Relaxed structures from a DFT study of interstitial H near the interface of SiO2 on the polar faces of 4H-SiC

They can include metastable forms and reference structures, such as a clean host or a free molecule. Learned potentials proposed many of the starting structures, and made any amorphous part.

A periodic cell (C91H9O63Si120, charge +1), relaxed in HSE06:
283
Lattice="11.0972 0 0 -0.4268 11.089 0 -0.8096 0.6209 25.9901" pbc="T T T"
C 4.067 4.651 0.505
C 4.936 1.646 0.649
C 1.929 2.361 0.608
Si 0.605 3.612 0.572
C 3.171 7.647 0.64
C 7.95 1.056 0.749
C 9.975 3.053 0.687
C 6.152 6.877 0.708
C 8.269 9.048 0.707
C 10.848 0.13 0.757
C 7.033 3.902 0.79
C 1.003 5.375 0.779
C 9.186 6.076 0.797
C 0.179 8.31 0.812
C 5.302 9.834 0.784
C 2.314 10.579 0.757
Si 3.64 2.92 1.229
Si 2.8 5.885 1.185
Si 5.742 5.146 1.308
Si 4.88 8.107 1.343
Si 7.026 10.337 1.29
Si 1.449 0.677 1.374
Si 6.591 2.189 1.374
Si 8.737 4.338 1.39
Si -0.248 6.62 1.449
Si 7.848 7.34 1.35
Si 1.894 8.839 1.358
Si 9.975 9.52 1.386
Si 4.032 11.058 1.37
Si 9.642 1.378 1.485
H 0.534 3.564 2.388
C 2.749 5.857 3.127
C 6.591 2.167 3.248
C 3.611 2.913 3.152
C 5.727 5.126 3.2
C 7.878 7.331 3.23
C 4.878 8.089 3.221
C 1.905 8.822 3.237
C 7.031 10.327 3.197
C 4.031 11.052 3.244
C 1.464 0.696 3.251
C 9.605 1.412 3.32
C 8.745 4.367 3.257
C -0.222 6.584 3.292
C 9.998 9.541 3.26
C 0.621 3.62 3.459
Si 4.453 6.361 3.834
Si 6.592 8.585 3.844
Si 6.167 0.443 3.873
Si 3.182 1.194 3.863
Si 8.297 2.647 3.9
Si 5.307 3.401 3.85
Si 2.366 4.147 3.861
Si 10.425 4.877 3.944
Si 7.438 5.608 3.858
Si 1.498 7.09 3.862
Si 9.579 7.825 3.896
Si 3.607 9.324 3.875
Si 0.618 10.044 3.884
Si 8.722 10.769 3.902
Si 0.2 1.881 3.977
C 5.309 3.393 5.744
C 7.442 5.607 5.744
C 4.452 6.358 5.73
C 6.591 8.578 5.736
C 6.168 0.43 5.757
C 3.181 1.188 5.761
C 0.196 1.898 5.829
C 8.299 2.646 5.774
C 2.352 4.142 5.756
C 10.435 4.871 5.801
C 1.493 7.086 5.75
C 9.585 7.823 5.771
C 3.608 9.318 5.762
C 0.623 10.046 5.773
C 8.722 10.772 5.777
Si 1.484 0.677 6.424
Si 9.573 1.405 6.407
Si 6.585 2.15 6.385
Si 3.616 2.904 6.404
Si 0.64 3.641 6.401
Si 8.722 4.375 6.392
Si 5.728 5.124 6.366
Si 2.765 5.861 6.4
Si -0.216 6.599 6.39
Si 7.864 7.341 6.368
Si 4.886 8.082 6.378
Si 1.909 8.813 6.397
Si 10.011 9.549 6.404
Si 7.014 10.291 6.402
Si 4.036 11.04 6.399
C 5.726 5.125 8.243
C 7.863 7.346 8.237
C 1.482 0.682 8.303
C 9.574 1.403 8.268
C 6.581 2.139 8.261
C 3.616 2.897 8.293
C 0.646 3.642 8.268
C 8.729 4.37 8.259
C 2.761 5.857 8.287
C -0.21 6.599 8.255
C 4.888 8.078 8.266
C 1.908 8.811 8.281
C 10.012 9.55 8.282
C 7.015 10.293 8.287
C 4.035 11.035 8.289
Si 6.99 3.87 8.844
Si 9.163 6.13 8.833
Si 7.872 0.931 8.927
Si 4.884 1.664 8.95
Si 1.912 2.414 8.937
Si 10.04 3.118 8.861
Si 4.035 4.622 8.926
Si 1.054 5.361 8.923
Si 6.165 6.845 8.894
Si 3.19 7.581 8.925
Si 0.2 8.317 8.91
Si 8.297 9.06 8.908
Si 5.31 9.797 8.928
Si 2.335 10.535 8.926
Si -0.664 11.279 8.918
C 10.054 3.105 10.715
C 6.983 3.859 10.689
C 9.164 6.133 10.676
C 7.878 0.935 10.829
C 1.909 2.422 10.835
C 4.04 4.621 10.826
C 1.053 5.355 10.824
C 6.167 6.842 10.785
C 3.195 7.58 10.824
C 0.195 8.309 10.794
C 8.297 9.057 10.797
C 5.311 9.796 10.827
C 2.33 10.536 10.808
C -0.667 11.287 10.803
C 4.881 1.662 10.871
Si 8.733 4.366 11.098
Si 1.473 0.687 11.415
Si 5.773 5.105 11.394
Si -0.256 6.573 11.403
Si 7.883 7.311 11.393
Si 1.899 8.811 11.425
Si 10.014 9.555 11.401
Si 7.021 10.291 11.445
Si 9.588 1.437 11.462
Si 6.607 2.176 11.458
Si 3.603 2.913 11.507
Si 0.605 3.634 11.465
Si 2.767 5.856 11.46
Si 4.903 8.072 11.469
Si 4.024 11.009 11.486
C 8.741 4.348 12.819
C 1.478 0.688 13.268
C 5.82 5.091 13.27
C -0.283 6.541 13.299
C 7.903 7.279 13.284
C 1.88 8.805 13.295
C 10.018 9.568 13.266
C 7.022 10.289 13.329
C 9.584 1.463 13.433
C 6.623 2.187 13.385
C 0.565 3.636 13.413
C 2.787 5.869 13.361
C 4.922 8.065 13.407
C 4.021 10.989 13.404
C 3.584 2.932 13.464
Si 10.195 4.802 13.848
Si 7.64 5.446 13.794
Si 9.598 7.823 13.848
Si 8.358 2.892 13.878
Si 4.558 6.307 13.925
Si 1.422 7.081 13.898
Si 0.619 10.055 13.886
Si 8.731 10.784 13.932
Si 6.171 0.438 13.967
Si 3.163 1.157 13.965
Si 0.226 1.883 13.997
Si 5.351 3.425 13.963
Si 2.249 4.206 14.044
Si 6.667 8.536 13.963
Si 3.558 9.224 14.035
C 8.721 4.417 15.134
H 1.262 7.151 15.345
O 9.543 7.952 15.476
O 0.672 10.221 15.529
O 6.062 0.447 15.581
O 2.954 1.036 15.594
O 5.515 3.637 15.592
O 4.797 6.169 15.552
O 6.997 8.57 15.592
O 8.738 10.521 15.562
O 0.43 1.665 15.655
O 1.996 4.49 15.66
O 3.329 8.945 15.65
Si 8.493 9.011 16.127
Si 1.531 0.55 16.218
H 8.705 4.458 16.219
Si 5.188 4.921 16.519
Si 6.226 0.75 17.143
H 10.408 1.768 17.083
Si 2.405 5.143 17.093
O 2.443 6.756 17.088
Si 3.081 8.249 17.108
O 7.456 1.777 17.317
O 3.883 4.579 17.407
O 6.273 5.28 17.656
O 8.759 8.952 17.695
O 4.896 1.46 17.751
O 4.539 8.188 17.789
O 1.222 11.496 17.82
O 10.027 1.553 17.944
O 6.076 10.408 17.86
O 2.087 9.1 18.062
O 1.514 4.596 18.33
Si 8.613 2.156 18.374
O 8.717 3.777 18.512
Si 5.582 9.07 18.631
O 8.952 6.481 18.705
Si 8.394 7.988 18.931
Si 1.483 10.322 18.93
O 6.785 8.076 19.045
Si 4.561 2.218 19.145
Si 5.878 5.041 19.248
O 2.999 2.604 19.275
O 5.485 3.488 19.422
Si 8.693 5.076 19.477
Si 1.896 3.708 19.64
H 4.83 5.939 19.726
O 0.08 10.014 19.664
O 8.182 1.451 19.769
O 4.866 9.558 19.98
O 7.223 5.232 20.133
O 0.54 3.008 20.183
O 2.513 10.663 20.156
O 4.964 1.167 20.296
O 9.059 8.583 20.267
O 9.785 4.855 20.645
Si 4.061 10.764 20.657
Si -0.999 9.684 20.811
O 2.443 4.646 20.88
Si 8.684 1.157 21.263
Si -0.511 3.595 21.27
O 9.255 10.969 21.317
O 9.55 2.455 21.723
O 1.074 6.695 21.768
O -0.235 9.009 22.085
O 7.363 0.935 22.202
Si 1.66 5.232 22.168
O 4.523 10.664 22.212
O 0.405 4.218 22.485
Si 0.213 7.632 22.755
Si 5.628 11.521 23.037
O 9.987 6.77 23.207
O 2.519 5.476 23.525
O 5.228 1.571 23.806
O 8.727 4.439 24.053
O 1.123 7.868 24.087
O 4.136 3.705 24.247
O 9.66 2.015 24.306
O 5.08 6.005 24.317
O 3.919 8.184 24.285
O 6.679 8.245 24.31
O 2.33 10.094 24.323
O 6.166 10.656 24.285
O -0.007 11.314 24.333
O 2.656 1.567 24.362
Si 9.493 5.84 24.393
O 8.719 10.36 24.355
Si 3.69 5.179 24.605
Si 4.104 2.2 24.746
Si 5.309 7.526 24.832
Si 2.423 8.553 24.778
Si 7.307 9.683 24.843
Si 1.496 11.325 24.901
Si 9.615 11.63 24.886
Si 8.651 3.081 24.987
O 7.334 2.132 25.339
O -0.168 5.431 25.275
O 8.591 6.756 25.357
H 1.278 2.762 25.531
H 6.238 4.512 25.686
H -0.651 8.884 25.708
H 4.468 10.463 25.681

A periodic cell (C91H9O63Si120, charge +1), relaxed in HSE06:
283
Lattice="11.0972 0 0 -0.4268 11.089 0 -0.8096 0.6209 25.9901" pbc="T T T"
C 4.082 4.622 0.405
C 0.95 5.293 0.634
Si 2.749 5.867 0.589
C 3.179 7.651 0.55
C 7.959 1.055 0.742
C 4.936 1.645 0.651
C 6.161 6.871 0.679
C 8.276 9.037 0.707
C 10.851 0.122 0.774
C 1.884 2.381 0.761
C 10.01 3.064 0.794
C 7.025 3.899 0.786
C 9.187 6.069 0.805
C 0.179 8.297 0.798
C 5.303 9.82 0.783
C 2.323 10.561 0.752
Si 3.618 2.892 1.229
Si 5.742 5.15 1.286
Si 4.892 8.085 1.326
Si 1.884 8.823 1.334
Si 7.035 10.333 1.28
Si 1.458 0.66 1.39
Si 6.596 2.183 1.369
Si 0.61 3.575 1.39
Si 8.735 4.325 1.402
Si -0.224 6.595 1.426
Si 7.86 7.33 1.352
Si 9.979 9.51 1.386
Si 4.035 11.049 1.369
Si 9.632 1.373 1.507
H 2.646 5.769 2.321
C 6.59 2.158 3.247
C 3.616 2.914 3.161
C 5.715 5.12 3.188
C 7.872 7.322 3.231
C 4.871 8.069 3.21
C 1.908 8.8 3.226
C 7.033 10.318 3.194
C 4.035 11.039 3.243
C 1.47 0.672 3.264
C 9.6 1.393 3.338
C 0.623 3.618 3.267
C 8.735 4.362 3.269
C -0.213 6.571 3.282
C 10 9.524 3.263
C 2.742 5.842 3.415
Si 6.592 8.579 3.839
Si 6.171 0.433 3.872
Si 3.187 1.179 3.864
Si 0.206 1.896 3.929
Si 8.297 2.637 3.902
Si 5.307 3.392 3.855
Si 2.328 4.079 3.912
Si 10.444 4.847 3.906
Si 7.437 5.598 3.859
Si 4.488 6.357 3.889
Si 1.459 7.11 3.931
Si 9.578 7.807 3.891
Si 3.606 9.31 3.874
Si 0.618 10.031 3.886
Si 8.725 10.754 3.908
C 7.439 5.596 5.746
C 6.587 8.568 5.735
C 6.169 0.418 5.757
C 3.186 1.175 5.762
C 0.199 1.899 5.799
C 8.296 2.634 5.776
C 5.309 3.385 5.751
C 2.339 4.109 5.787
C 10.445 4.852 5.779
C 4.463 6.349 5.766
C 1.481 7.087 5.794
C 9.583 7.806 5.77
C 3.606 9.303 5.764
C 0.623 10.031 5.776
C 8.723 10.755 5.782
Si 1.482 0.671 6.413
Si 9.576 1.395 6.396
Si 6.585 2.139 6.388
Si 3.618 2.885 6.418
Si 0.631 3.624 6.411
Si 8.726 4.362 6.384
Si 5.734 5.109 6.386
Si 2.761 5.846 6.414
Si -0.227 6.58 6.399
Si 7.861 7.329 6.369
Si 4.888 8.075 6.395
Si 1.907 8.81 6.418
Si 10.01 9.532 6.406
Si 7.015 10.28 6.405
Si 4.038 11.027 6.401
C 7.86 7.334 8.24
C 1.48 0.672 8.297
C 9.577 1.391 8.262
C 6.581 2.127 8.265
C 3.617 2.883 8.303
C 0.64 3.628 8.276
C 8.729 4.358 8.255
C 5.728 5.111 8.257
C 2.759 5.843 8.297
C -0.217 6.582 8.262
C 4.887 8.069 8.278
C 1.908 8.803 8.295
C 10.012 9.536 8.285
C 7.014 10.281 8.29
C 4.035 11.022 8.292
Si 6.992 3.856 8.849
Si 9.158 6.115 8.839
Si 7.875 0.918 8.926
Si 1.909 2.401 8.941
Si 10.036 3.105 8.864
Si 4.035 4.608 8.936
Si 1.05 5.347 8.93
Si 6.165 6.833 8.902
Si 3.189 7.57 8.934
Si 0.197 8.303 8.916
Si 8.296 9.047 8.912
Si 5.31 9.787 8.936
Si 2.333 10.527 8.931
Si -0.664 11.267 8.917
Si 4.885 1.65 8.957
C 10.051 3.092 10.718
C 6.983 3.846 10.694
C 9.16 6.12 10.681
C 7.878 0.922 10.831
C 1.908 2.409 10.838
C 4.039 4.608 10.833
C 1.051 5.342 10.83
C 6.166 6.83 10.792
C 3.194 7.568 10.831
C 0.193 8.295 10.798
C 8.295 9.044 10.801
C 5.31 9.784 10.833
C 2.328 10.526 10.812
C -0.668 11.274 10.804
C 4.881 1.649 10.877
Si 8.731 4.353 11.104
Si 1.472 0.675 11.418
Si 5.773 5.092 11.4
Si -0.259 6.56 11.408
Si 7.882 7.298 11.398
Si 1.897 8.799 11.429
Si 10.013 9.542 11.404
Si 7.021 10.279 11.449
Si 9.587 1.424 11.465
Si 6.607 2.162 11.463
Si 3.602 2.9 11.512
Si 0.602 3.62 11.469
Si 2.765 5.843 11.466
Si 4.902 8.06 11.476
Si 4.022 10.997 11.492
C 8.74 4.336 12.825
C 1.476 0.675 13.271
C 5.819 5.078 13.276
C -0.285 6.529 13.303
C 7.902 7.266 13.289
C 1.878 8.793 13.299
C 10.016 9.556 13.269
C 7.021 10.277 13.334
C 9.583 1.45 13.436
C 6.622 2.175 13.389
C 0.563 3.623 13.415
C 2.785 5.857 13.364
C 4.921 8.052 13.412
C 4.02 10.977 13.408
C 3.583 2.919 13.466
Si 7.639 5.434 13.801
Si 8.357 2.879 13.883
Si 10.194 4.79 13.853
Si 4.556 6.295 13.93
Si 1.421 7.069 13.902
Si 9.597 7.811 13.852
Si 0.618 10.043 13.89
Si 8.73 10.772 13.937
Si 6.17 0.426 13.971
Si 3.162 1.144 13.968
Si 0.225 1.87 14.001
Si 5.349 3.411 13.967
Si 2.247 4.193 14.045
Si 6.666 8.523 13.968
Si 3.556 9.211 14.04
C 8.721 4.404 15.14
H 1.261 7.14 15.349
O 9.543 7.941 15.48
O 0.671 10.21 15.533
O 6.06 0.434 15.585
O 2.954 1.025 15.596
O 5.51 3.623 15.596
O 4.793 6.155 15.556
O 6.996 8.557 15.596
O 8.737 10.508 15.566
O 0.428 1.653 15.659
O 1.993 4.478 15.658
O 3.325 8.931 15.654
Si 8.492 8.998 16.131
Si 1.531 0.539 16.221
H 8.704 4.445 16.225
Si 5.182 4.907 16.524
Si 6.224 0.735 17.147
H 10.402 1.75 17.091
Si 2.397 5.128 17.092
O 2.437 6.742 17.093
Si 3.078 8.234 17.112
O 7.452 1.764 17.321
O 3.875 4.566 17.41
O 6.267 5.265 17.66
O 8.757 8.937 17.699
O 4.894 1.442 17.757
O 4.538 8.171 17.788
O 1.226 11.486 17.821
O 6.077 10.391 17.86
O 10.02 1.535 17.951
O 2.087 9.087 18.066
O 1.497 4.572 18.317
Si 8.608 2.145 18.379
O 8.714 3.765 18.511
Si 5.581 9.054 18.63
O 8.948 6.466 18.71
Si 8.392 7.973 18.936
Si 1.48 10.31 18.932
O 6.782 8.061 19.048
Si 4.552 2.203 19.147
O 2.988 2.584 19.267
Si 5.872 5.026 19.253
O 5.472 3.475 19.426
Si 8.69 5.059 19.482
Si 1.881 3.687 19.628
H 4.828 5.927 19.731
O 0.07 10.01 19.651
O 8.173 1.448 19.776
O 4.859 9.544 19.974
O 7.218 5.213 20.135
O 0.529 2.987 20.181
O 2.507 10.645 20.163
O 4.951 1.155 20.302
O 9.059 8.57 20.269
O 9.782 4.836 20.648
Si 4.058 10.748 20.658
Si 10.094 9.679 20.804
O 2.435 4.638 20.854
Si 8.676 1.147 21.27
Si -0.516 3.577 21.277
O 9.246 10.958 21.311
O 9.546 2.439 21.736
O 1.062 6.678 21.766
Si 1.655 5.216 22.145
O -0.219 9.014 22.068
O 7.354 0.92 22.205
O 4.531 10.639 22.209
O 0.414 4.2 22.478
Si 0.197 7.627 22.741
Si 5.63 11.495 23.046
O 9.961 6.806 23.204
O 2.563 5.452 23.48
O 5.207 1.503 23.845
O 1.177 7.903 24.036
O 8.756 4.465 24.104
O 4.244 3.683 24.192
O 3.965 8.227 24.238
O 9.742 2.053 24.34
O 5.115 6.028 24.256
O 6.711 8.254 24.283
O 2.374 10.179 24.275
O 6.176 10.644 24.298
O -0.001 11.291 24.34
O 2.619 1.643 24.394
Si 9.529 5.873 24.438
O 8.728 10.388 24.357
Si 3.767 5.147 24.511
Si 2.471 8.637 24.681
Si 4.105 2.2 24.751
Si 5.343 7.542 24.796
Si 7.334 9.684 24.841
Si 1.496 11.369 24.899
Si 9.63 11.652 24.9
Si 8.769 3.134 25.059
O -0.165 5.583 25.246
O 7.423 2.159 25.357
O 8.552 6.775 25.364
H 0.985 3.007 25.658
H 6.255 4.497 25.682
H -0.662 8.884 25.694
H 4.476 10.46 25.681

A periodic cell (C91H9O63Si120, net moment 1 μB), relaxed in HSE06:
283
Lattice="11.0972 0 0 -0.4268 11.089 0 -0.8096 0.6209 25.9901" pbc="T T T"
Si 0.597 3.727 0.324
C 4.064 4.668 0.528
C 1.903 2.404 0.581
C 4.929 1.652 0.659
C 9.959 3.072 0.657
C 6.148 6.884 0.722
C 3.156 7.647 0.671
C 8.264 9.058 0.717
C 10.836 0.15 0.757
C 7.929 1.052 0.784
C 7.026 3.912 0.815
C 9.212 6.065 0.782
C 0.175 8.316 0.829
C 5.292 9.838 0.797
C 2.3 10.594 0.761
C 1.056 5.375 0.995
Si 3.612 2.935 1.221
Si 5.737 5.153 1.323
Si 2.791 5.888 1.266
Si 7.866 7.333 1.335
Si 7.019 10.343 1.306
Si 1.437 0.725 1.355
Si 6.58 2.199 1.393
Si 8.75 4.338 1.385
Si 4.87 8.111 1.353
Si 1.884 8.852 1.369
Si 9.975 9.535 1.385
Si 4.02 11.068 1.372
Si 9.64 1.418 1.473
Si -0.219 6.606 1.467
H 0.592 3.606 2.358
C 1.462 0.718 3.247
C 3.609 2.931 3.159
C 5.733 5.142 3.22
C 2.788 5.884 3.202
C 7.885 7.342 3.229
C 4.883 8.104 3.237
C 7.031 10.339 3.212
C 9.605 1.434 3.32
C 6.587 2.182 3.268
C 8.75 4.381 3.264
C -0.228 6.615 3.326
C 1.905 8.84 3.252
C 9.997 9.562 3.266
C 4.029 11.066 3.251
C 0.628 3.648 3.436
Si 6.599 8.596 3.844
Si 6.165 0.456 3.877
Si 3.179 1.213 3.86
Si 8.301 2.666 3.9
Si 5.304 3.417 3.857
Si 2.366 4.166 3.873
Si 10.435 4.894 3.938
Si 7.449 5.619 3.859
Si 4.471 6.379 3.868
Si 1.501 7.106 3.88
Si 9.581 7.844 3.903
Si 3.608 9.338 3.881
Si 0.618 10.067 3.88
Si 8.726 10.793 3.898
Si 0.204 1.915 3.961
C 6.597 8.591 5.744
C 6.17 0.443 5.766
C 3.184 1.203 5.766
C 0.2 1.917 5.826
C 8.302 2.661 5.781
C 5.312 3.409 5.757
C 2.357 4.155 5.772
C 10.441 4.885 5.807
C 7.45 5.622 5.753
C 4.468 6.376 5.761
C 1.498 7.103 5.77
C 9.586 7.842 5.784
C 3.612 9.332 5.773
C 0.626 10.063 5.778
C 8.727 10.79 5.781
Si 1.486 0.695 6.42
Si 9.579 1.422 6.403
Si 6.588 2.164 6.386
Si 3.619 2.918 6.408
Si 0.644 3.657 6.401
Si 8.73 4.388 6.392
Si 5.738 5.138 6.376
Si 2.772 5.876 6.406
Si -0.214 6.613 6.391
Si 7.87 7.355 6.373
Si 4.894 8.098 6.388
Si 1.911 8.829 6.4
Si 10.014 9.566 6.405
Si 7.02 10.305 6.401
Si 4.038 11.055 6.4
C 7.867 7.357 8.247
C 1.487 0.696 8.306
C 9.58 1.416 8.271
C 6.586 2.151 8.268
C 3.621 2.909 8.302
C 0.651 3.654 8.275
C 8.734 4.381 8.266
C 5.734 5.135 8.256
C 2.767 5.87 8.298
C -0.206 6.611 8.263
C 4.894 8.093 8.279
C 1.913 8.826 8.289
C 10.018 9.564 8.289
C 7.021 10.306 8.293
C 4.04 11.047 8.296
Si 6.997 3.88 8.849
Si 9.168 6.14 8.836
Si 7.879 0.943 8.926
Si 1.917 2.426 8.939
Si 10.046 3.13 8.862
Si 4.041 4.633 8.93
Si 1.059 5.373 8.925
Si 6.17 6.856 8.899
Si 3.195 7.594 8.928
Si 0.204 8.329 8.912
Si 8.303 9.071 8.909
Si 5.316 9.811 8.931
Si 2.338 10.549 8.928
Si -0.658 11.292 8.919
Si 4.89 1.676 8.952
C 10.06 3.113 10.72
C 6.99 3.867 10.696
C 9.169 6.141 10.681
C 7.885 0.944 10.834
C 1.915 2.431 10.841
C 4.046 4.63 10.834
C 1.059 5.364 10.83
C 6.173 6.851 10.792
C 3.201 7.591 10.83
C 0.201 8.318 10.799
C 8.303 9.066 10.802
C 5.317 9.807 10.833
C 2.334 10.546 10.813
C -0.661 11.296 10.809
C 4.888 1.671 10.877
Si 8.739 4.374 11.1
Si 1.479 0.696 11.418
Si 5.779 5.113 11.396
Si -0.25 6.582 11.403
Si 7.889 7.319 11.393
Si 1.904 8.821 11.427
Si 10.02 9.564 11.402
Si 7.029 10.3 11.445
Si 9.594 1.446 11.465
Si 6.613 2.184 11.461
Si 3.609 2.921 11.509
Si 0.61 3.642 11.467
Si 2.773 5.865 11.461
Si 4.909 8.082 11.471
Si 4.028 11.019 11.487
C 8.748 4.354 12.823
C 1.484 0.694 13.274
C 5.827 5.097 13.274
C -0.277 6.547 13.3
C 7.91 7.285 13.285
C 1.887 8.813 13.299
C 10.024 9.574 13.269
C 7.03 10.294 13.331
C 9.591 1.468 13.441
C 6.629 2.192 13.391
C 0.572 3.642 13.417
C 2.794 5.877 13.363
C 4.929 8.072 13.41
C 4.025 10.996 13.406
C 3.591 2.936 13.468
Si 7.647 5.453 13.796
Si 9.605 7.829 13.847
Si 8.364 2.898 13.882
Si 10.202 4.809 13.85
Si 4.566 6.315 13.926
Si 1.429 7.088 13.898
Si 0.625 10.061 13.888
Si 8.737 10.789 13.938
Si 6.177 0.44 13.964
Si 3.168 1.162 13.972
Si 0.233 1.888 14.003
Si 5.358 3.43 13.966
Si 2.258 4.211 14.04
Si 6.674 8.541 13.963
Si 3.565 9.231 14.037
C 8.728 4.425 15.139
H 1.262 7.159 15.344
O 9.552 7.953 15.476
O 0.676 10.222 15.532
O 6.065 0.424 15.578
O 2.958 1.035 15.602
O 5.523 3.643 15.595
O 4.812 6.178 15.553
O 7.004 8.568 15.593
O 8.743 10.518 15.568
O 0.438 1.667 15.662
O 2.012 4.492 15.655
O 3.339 8.955 15.655
Si 8.499 9.006 16.129
Si 1.535 0.547 16.228
H 8.71 4.465 16.223
Si 5.203 4.931 16.52
Si 6.239 0.722 17.138
H 10.418 1.752 17.088
Si 2.418 5.149 17.084
O 2.451 6.761 17.076
Si 3.09 8.252 17.109
O 7.467 1.75 17.299
O 3.897 4.593 17.406
O 4.911 1.428 17.747
O 6.289 5.285 17.655
O 8.764 8.929 17.696
O 4.546 8.179 17.792
O 1.216 11.481 17.829
O 10.028 1.515 17.939
O 6.098 10.382 17.853
O 2.094 9.095 18.065
O 1.523 4.596 18.306
Si 8.616 2.12 18.369
O 8.714 3.741 18.494
Si 5.596 9.053 18.635
O 8.958 6.444 18.681
Si 8.405 7.951 18.925
Si 1.483 10.307 18.944
O 6.794 8.051 19.044
Si 4.583 2.201 19.133
O 3.028 2.605 19.236
Si 5.902 5.022 19.248
O 5.521 3.464 19.392
Si 8.714 5.039 19.464
Si 1.918 3.701 19.61
H 4.852 5.908 19.739
O 0.093 9.978 19.689
O 8.178 1.403 19.753
O 4.879 9.553 19.978
O 0.567 2.959 20.099
O 7.248 5.207 20.129
O 2.523 10.656 20.155
O 4.971 1.157 20.294
O 9.081 8.525 20.259
O 9.819 4.797 20.609
Si 4.069 10.755 20.662
O 2.462 4.648 20.838
Si -0.992 9.626 20.834
Si -0.47 3.526 21.212
Si 8.687 1.109 21.251
O 9.238 10.907 21.306
O 9.59 2.392 21.67
O 1.027 6.635 21.784
O -0.251 8.946 22.11
O 7.363 0.91 22.185
Si 1.669 5.19 22.153
O 4.524 10.654 22.214
O 0.472 4.107 22.4
Si 0.138 7.54 22.787
Si 5.628 11.52 23.04
O 9.872 6.704 23.141
O 2.534 5.448 23.499
O 5.228 1.587 23.775
O 8.353 4.41 23.998
O 1.066 7.777 24.116
O 9.537 2.019 24.286
O 4.129 3.703 24.274
Si 9.387 5.676 24.286
O 5.062 6.012 24.325
O 3.877 8.178 24.312
O 6.664 8.244 24.335
O 2.216 10.036 24.318
O 6.157 10.654 24.287
O -0.034 11.399 24.328
O 2.691 1.52 24.352
O 8.711 10.367 24.363
Si 3.676 5.18 24.622
Si 4.114 2.193 24.754
O -0.363 4.893 24.771
Si 5.282 7.531 24.85
Si 2.359 8.505 24.799
Si 7.303 9.686 24.855
Si 1.467 11.32 24.903
Si 9.577 11.672 24.885
Si 8.53 3.098 24.976
O 7.246 2.119 25.374
O 8.675 6.686 25.352
H 1.307 2.759 25.523
H 6.228 4.523 25.711
H -0.653 8.874 25.726
H 4.46 10.461 25.693
